Relaxed crystal structures

Mo2O5 (Cmmm), relaxed in r2SCAN:
{"group": "Cmmm", "cell": {"a": 12.869, "b": 3.76, "c": 3.776}, "sites": [["Mo", "4g", 0.1441, 0, 0], ["O", "2a", 0, 0, 0], ["O", "4h", 0.1458, 0, 0.5], ["O", "4g", 0.3117, 0, 0]]}

MoReO5 (Amm2), relaxed in r2SCAN:
{"group": "Amm2", "cell": {"a": 3.749, "b": 3.895, "c": 12.255}, "sites": [["Mo", "2a", 0, 0, 0.149], ["Re", "2a", 0, 0, 0.8488], ["O", "2a", 0, 0, 0.0022], ["O", "2b", 0.5, 0, 0.1574], ["O", "2b", 0.5, 0, 0.847], ["O", "2a", 0, 0, 0.3325], ["O", "2a", 0, 0, 0.6795]]}

SrOsO3 (Pm-3m), relaxed in r2SCAN:
{"group": "Pm-3m", "cell": {"a": 3.96}, "sites": [["Sr", "1b", 0.5, 0.5, 0.5], ["Os", "1a", 0, 0, 0], ["O", "3d", 0.5, 0, 0]]}

SrMo2O6 (Fm-3m), relaxed in r2SCAN:
{"group": "Fm-3m", "cell": {"a": 7.751}, "sites": [["Sr", "4a", 0, 0, 0], ["Mo", "8c", 0.25, 0.25, 0.25], ["O", "24d", 0, 0.25, 0.25]]}

PbMo2O6 (Fm-3m), relaxed in PBEsol:
{"group": "Fm-3m", "cell": {"a": 7.757}, "sites": [["Pb", "4a", 0, 0, 0], ["Mo", "8c", 0.25, 0.25, 0.25], ["O", "24d", 0, 0.25, 0.25]]}

PbMo2O6 (P4/mmm), relaxed in PBEsol:
{"group": "P4/mmm", "cell": {"a": 3.861, "c": 7.857}, "sites": [["Pb", "1a", 0, 0, 0], ["Mo", "2h", 0.5, 0.5, 0.2642], ["O", "1c", 0.5, 0.5, 0], ["O", "1d", 0.5, 0.5, 0.5], ["O", "4i", 0, 0.5, 0.2521]]}
